Relaxed surfaces of Ni6MnO8 (Fm-3m)

Miller indices refer to the conventional cell with roughly a = 8.3 Å. A slab's termination, or an adsorbate's site, needn't be the most stable one. Unless it was free, the lattice is the bulk crystal's, which may come from another functional.

A (100) slab (2 Mn, 12 Ni and 16 O atoms, net moment 6 μB), relaxed in r2SCAN+U with the first 8 atoms held:
30
Lattice="5.8844 0 0 0 5.9007 0 0 0 20.7082" pbc="T T F"
Ni 2.942 0.001 5.862
Mn 5.883 0 5.914
O 1.331 1.334 5.863
O 4.554 1.335 5.87
Ni 0.006 2.951 5.863
O 1.333 4.564 5.87
O 4.556 4.569 5.865
O 5.876 0 7.759
O 2.935 0 7.927
Ni 1.474 1.485 7.912
Ni 4.395 1.485 7.913
O 5.876 2.951 7.923
Ni 1.474 4.416 7.914
Ni 4.395 4.416 7.911
O 2.935 2.95 8.117
Ni 2.932 0 10.009
O 1.58 1.596 10.005
O 4.281 1.596 10.003
Mn 2.929 2.951 10.035
Ni 5.872 2.951 10.009
O 1.58 4.305 10.005
O 4.281 4.305 10.002
Ni 1.392 1.421 12.039
Ni 4.451 1.418 12.04
O 2.923 2.951 11.97
Ni 1.391 4.482 12.038
Ni 4.45 4.482 12.041
O 2.92 0 12.054
O 5.866 2.951 12.059
O 5.861 0 12.335

A (100) slab with H2O added as an adsorbate (2 H, 2 Mn, 12 Ni and 17 O atoms, net moment 6 μB), relaxed in r2SCAN+U with the first 8 atoms held:
33
Lattice="5.8844 0 0 0 5.9007 0 0 0 20.7082" pbc="T T F"
Ni 2.942 0.001 5.862
Mn 5.883 0 5.914
O 1.331 1.334 5.863
O 4.554 1.335 5.87
Ni 0.006 2.951 5.863
O 1.333 4.564 5.87
O 4.556 4.569 5.865
O 5.876 0 7.759
O 2.936 0 7.925
Ni 1.473 1.485 7.915
Ni 4.395 1.487 7.91
O 5.875 2.951 7.924
Ni 1.474 4.416 7.91
Ni 4.398 4.417 7.921
O 2.937 2.953 8.116
O 1.58 1.595 9.999
O 4.287 1.591 9.999
Mn 2.93 2.948 10.031
Ni 5.869 2.952 10.016
O 1.574 4.304 10.003
O 4.276 4.298 10.026
Ni 2.935 5.896 10.006
O 2.909 0.005 12.038
Ni 1.411 1.428 12.048
Ni 4.452 1.398 12.017
O 2.909 2.928 11.968
Ni 1.39 4.482 12.018
O 5.877 2.931 12.069
Ni 4.393 4.427 12.144
O 0.002 0.018 12.409
H 5.287 5.255 13.958
O 4.614 4.587 14.254
H 5.125 3.809 14.508

A (100) slab with H2O added as an adsorbate (2 H, 2 Mn, 12 Ni and 17 O atoms, net moment 6 μB), relaxed in r2SCAN+U with the first 8 atoms held:
33
Lattice="5.8844 0 0 0 5.9007 0 0 0 20.7082" pbc="T T F"
O 5.859 5.9 5.862
O 2.915 0 6.141
O 5.861 2.951 6.138
Ni 4.443 4.477 6.149
Ni 1.393 1.425 6.151
Ni 4.447 1.417 6.158
O 2.92 2.951 6.239
Ni 1.387 4.483 6.161
O 1.58 1.598 8.191
O 4.279 1.594 8.194
Mn 2.925 2.95 8.167
Ni 5.868 2.95 8.189
O 1.575 4.306 8.195
O 4.274 4.302 8.197
Ni 2.928 5.9 8.192
O 2.931 2.95 10.088
O 2.932 0.003 10.286
Ni 1.471 1.479 10.279
Ni 4.387 1.482 10.281
O 5.874 2.947 10.268
Ni 1.478 4.414 10.292
Ni 4.387 4.413 10.286
O 5.87 5.888 10.384
Mn 5.881 0 12.251
O 1.311 1.339 12.331
O 4.56 1.337 12.326
Ni 0.001 2.936 12.328
Ni 2.939 0.022 12.415
O 1.316 4.544 12.35
O 4.575 4.543 12.353
H 2.194 4.694 14.227
H 3.706 4.71 14.228
O 2.944 5.274 14.444

A (100) slab with H2O added as an adsorbate (2 H, 2 Mn, 12 Ni and 17 O atoms, net moment 6 μB), relaxed in r2SCAN+U with the first 8 atoms held:
33
Lattice="5.8844 0 0 0 5.9007 0 0 0 20.7082" pbc="T T F"
O 5.859 5.9 5.862
O 2.915 0 6.141
O 5.861 2.951 6.138
Ni 4.443 4.477 6.149
Ni 1.393 1.425 6.151
Ni 4.447 1.417 6.158
O 2.92 2.951 6.239
Ni 1.387 4.483 6.161
O 1.577 1.596 8.191
O 4.279 1.595 8.195
Mn 2.926 2.951 8.169
Ni 5.868 2.952 8.188
O 1.575 4.305 8.196
O 4.277 4.304 8.196
Ni 2.929 5.9 8.187
O 2.932 2.948 10.086
Ni 1.464 1.476 10.276
Ni 4.398 1.478 10.28
O 5.871 2.953 10.278
Ni 1.469 4.417 10.29
Ni 4.396 4.417 10.289
O 2.933 5.896 10.271
O 5.876 5.894 10.446
Ni 2.941 0.019 12.317
Mn 5.88 0.008 12.325
O 1.337 1.342 12.329
O 4.543 1.342 12.327
Ni 0.003 2.933 12.321
O 1.343 4.555 12.36
O 4.538 4.559 12.359
H 0.783 5.044 14.401
O 0.025 5.652 14.449
H 5.138 5.064 14.467

A (100) slab with H2O added as an adsorbate (2 H, 2 Mn, 12 Ni and 17 O atoms, net moment 6 μB), relaxed in r2SCAN+U with the first 8 atoms held:
33
Lattice="5.8844 0 0 0 5.9007 0 0 0 20.7082" pbc="T T F"
O 5.859 5.9 5.862
O 2.915 0 6.141
O 5.861 2.951 6.138
Ni 4.443 4.477 6.149
Ni 1.393 1.425 6.151
Ni 4.447 1.417 6.158
O 2.92 2.951 6.239
Ni 1.387 4.483 6.161
Ni 2.926 0.001 8.187
O 1.574 1.596 8.191
O 4.281 1.593 8.191
Mn 2.928 2.949 8.171
Ni 5.866 2.954 8.187
O 1.575 4.305 8.191
O 4.278 4.307 8.196
O 2.936 2.945 10.084
Ni 1.437 1.465 10.288
Ni 4.425 1.452 10.253
O 5.866 2.96 10.291
Ni 1.47 4.415 10.255
Ni 4.41 4.442 10.305
O 2.928 5.899 10.283
O 0.02 5.865 10.506
Ni 2.936 0.138 12.319
O 1.311 1.393 12.331
O 4.511 1.367 12.301
Ni 5.755 2.931 12.33
O 1.427 4.478 12.354
O 4.497 4.583 12.377
Mn 5.829 0.049 12.492
H 1.939 3.955 12.987
O 0.043 0.073 14.332
H 5.199 5.465 14.704

A (100) slab with NH3 added as an adsorbate (3 H, 2 Mn, 1 N, 12 Ni and 16 O atoms, net moment 6 μB), relaxed in r2SCAN+U with the first 8 atoms held:
34
Lattice="5.8844 0 0 0 5.9007 0 0 0 20.7082" pbc="T T F"
O 5.859 5.9 5.862
O 2.915 0 6.141
O 5.861 2.951 6.138
Ni 4.443 4.477 6.149
Ni 1.393 1.425 6.151
Ni 4.447 1.417 6.158
O 2.92 2.951 6.239
Ni 1.387 4.483 6.161
Ni 2.929 0.001 8.187
O 1.579 1.6 8.192
O 4.28 1.597 8.196
Mn 2.926 2.951 8.167
Ni 5.868 2.95 8.194
O 1.575 4.305 8.193
O 4.276 4.302 8.193
O 2.932 2.954 10.088
O 2.932 0.004 10.257
Ni 1.469 1.493 10.284
Ni 4.393 1.496 10.288
O 5.874 2.955 10.298
Ni 1.469 4.414 10.283
Ni 4.395 4.414 10.281
O 5.871 0.005 10.365
Mn 0.001 0.004 12.231
Ni 2.945 0 12.315
O 1.347 1.317 12.345
O 4.54 1.322 12.345
O 1.345 4.585 12.335
O 4.543 4.593 12.337
Ni 0 2.956 12.428
N 0.023 2.942 14.499
H 5.085 2.445 14.823
H 0.857 2.451 14.802
H 0.025 3.874 14.894

A (100) slab with NH3 added as an adsorbate (3 H, 2 Mn, 1 N, 12 Ni and 16 O atoms, net moment 6 μB), relaxed in r2SCAN+U with the first 8 atoms held:
34
Lattice="5.8844 0 0 0 5.9007 0 0 0 20.7082" pbc="T T F"
O 5.859 5.9 5.862
O 2.915 0 6.141
O 5.861 2.951 6.138
Ni 4.443 4.477 6.149
Ni 1.393 1.425 6.151
Ni 4.447 1.417 6.158
O 2.92 2.951 6.239
Ni 1.387 4.483 6.161
Ni 2.929 0 8.194
O 1.581 1.598 8.191
O 4.278 1.594 8.196
Mn 2.926 2.95 8.167
Ni 5.868 2.951 8.188
O 1.577 4.307 8.193
O 4.274 4.303 8.194
O 2.93 2.952 10.089
O 2.93 0.001 10.295
Ni 1.475 1.483 10.282
Ni 4.384 1.486 10.286
O 5.873 2.955 10.261
Ni 1.477 4.421 10.286
Ni 4.385 4.418 10.284
O 5.868 0.001 10.368
Mn -0.001 0.004 12.234
O 1.311 1.352 12.339
O 4.571 1.355 12.339
Ni 0.006 2.952 12.315
O 1.316 4.556 12.343
O 4.577 4.556 12.344
Ni 2.939 0.004 12.431
N 2.997 0.053 14.504
H 3.38 0.951 14.776
H 3.609 5.213 14.829
H 2.084 5.835 14.928

A (100) slab with NH3 added as an adsorbate (3 H, 2 Mn, 1 N, 12 Ni and 16 O atoms, net moment 6 μB), relaxed in r2SCAN+U with the first 8 atoms held:
34
Lattice="5.8844 0 0 0 5.9007 0 0 0 20.7082" pbc="T T F"
O 5.859 5.9 5.862
O 2.915 0 6.141
O 5.861 2.951 6.138
Ni 4.443 4.477 6.149
Ni 1.393 1.425 6.151
Ni 4.447 1.417 6.158
O 2.92 2.951 6.239
Ni 1.387 4.483 6.161
Ni 2.927 0.003 8.186
O 1.577 1.598 8.196
O 4.282 1.592 8.192
Mn 2.928 2.949 8.174
Ni 5.866 2.952 8.186
O 1.573 4.307 8.188
O 4.275 4.305 8.198
O 2.934 2.95 10.09
Ni 1.465 4.425 10.246
O 2.929 0.009 10.282
Ni 1.436 1.466 10.299
Ni 4.427 1.455 10.26
O 5.866 2.958 10.288
Ni 4.414 4.451 10.299
O 0.021 5.875 10.487
Ni 2.941 0.129 12.311
O 4.504 1.381 12.332
Ni 5.752 2.946 12.317
O 1.425 4.484 12.335
O 1.302 1.396 12.38
O 4.492 4.588 12.379
Mn 5.825 0.051 12.514
H 1.929 3.962 12.975
N 0.044 5.855 14.446
H 0.283 0.873 14.813
H 5.004 5.645 14.818

A (100) slab with NH3 added as an adsorbate (3 H, 2 Mn, 1 N, 12 Ni and 16 O atoms, net moment 6 μB), relaxed in r2SCAN+U with the first 8 atoms held:
34
Lattice="5.8844 0 0 0 5.9007 0 0 0 20.7082" pbc="T T F"
O 5.859 5.9 5.862
O 2.915 0 6.141
O 5.861 2.951 6.138
Ni 4.443 4.477 6.149
Ni 1.393 1.425 6.151
Ni 4.447 1.417 6.158
O 2.92 2.951 6.239
Ni 1.387 4.483 6.161
Ni 2.929 0 8.186
O 1.577 1.596 8.192
O 4.279 1.595 8.196
Mn 2.926 2.951 8.17
Ni 5.868 2.95 8.187
O 1.575 4.306 8.194
O 4.277 4.305 8.195
O 2.932 2.95 10.087
O 2.933 0.001 10.272
Ni 1.463 1.478 10.282
Ni 4.4 1.478 10.286
O 5.869 2.951 10.275
Ni 1.463 4.423 10.284
Ni 4.4 4.424 10.284
O 5.876 0 10.45
Ni 2.942 0.001 12.307
Mn 5.879 0 12.343
O 4.539 1.345 12.349
Ni 5.882 2.95 12.307
O 1.341 4.552 12.348
O 1.34 1.348 12.351
O 4.54 4.558 12.352
N 0.064 5.892 14.45
H 0.543 0.836 14.737
H 0.611 5.08 14.709
H 5.025 5.846 14.858

A (100) slab (2 Mn, 12 Ni and 16 O atoms, net moment 6 μB), relaxed in r2SCAN+U with the first 8 atoms held:
30
Lattice="5.8844 0 0 0 5.9007 0 0 0 20.7082" pbc="T T F"
O 5.859 5.9 5.862
O 2.915 0 6.141
O 5.861 2.951 6.138
Ni 4.443 4.477 6.149
Ni 1.393 1.425 6.151
Ni 4.447 1.417 6.158
O 2.92 2.951 6.239
Ni 1.387 4.483 6.161
Ni 2.928 0 8.189
O 1.577 1.597 8.191
O 4.277 1.596 8.196
Mn 2.926 2.95 8.167
Ni 5.868 2.95 8.19
O 1.577 4.304 8.194
O 4.277 4.305 8.193
O 2.931 2.95 10.085
O 2.931 0 10.275
Ni 1.471 1.485 10.284
Ni 4.391 1.486 10.285
O 5.873 2.95 10.28
Ni 1.471 4.415 10.285
Ni 4.391 4.415 10.283
O 5.871 0 10.386
Ni 2.942 0 12.348
Mn 5.882 0 12.257
O 1.33 1.334 12.337
O 4.553 1.333 12.335
Ni 0.001 2.95 12.348
O 1.329 4.566 12.337
O 4.553 4.568 12.335
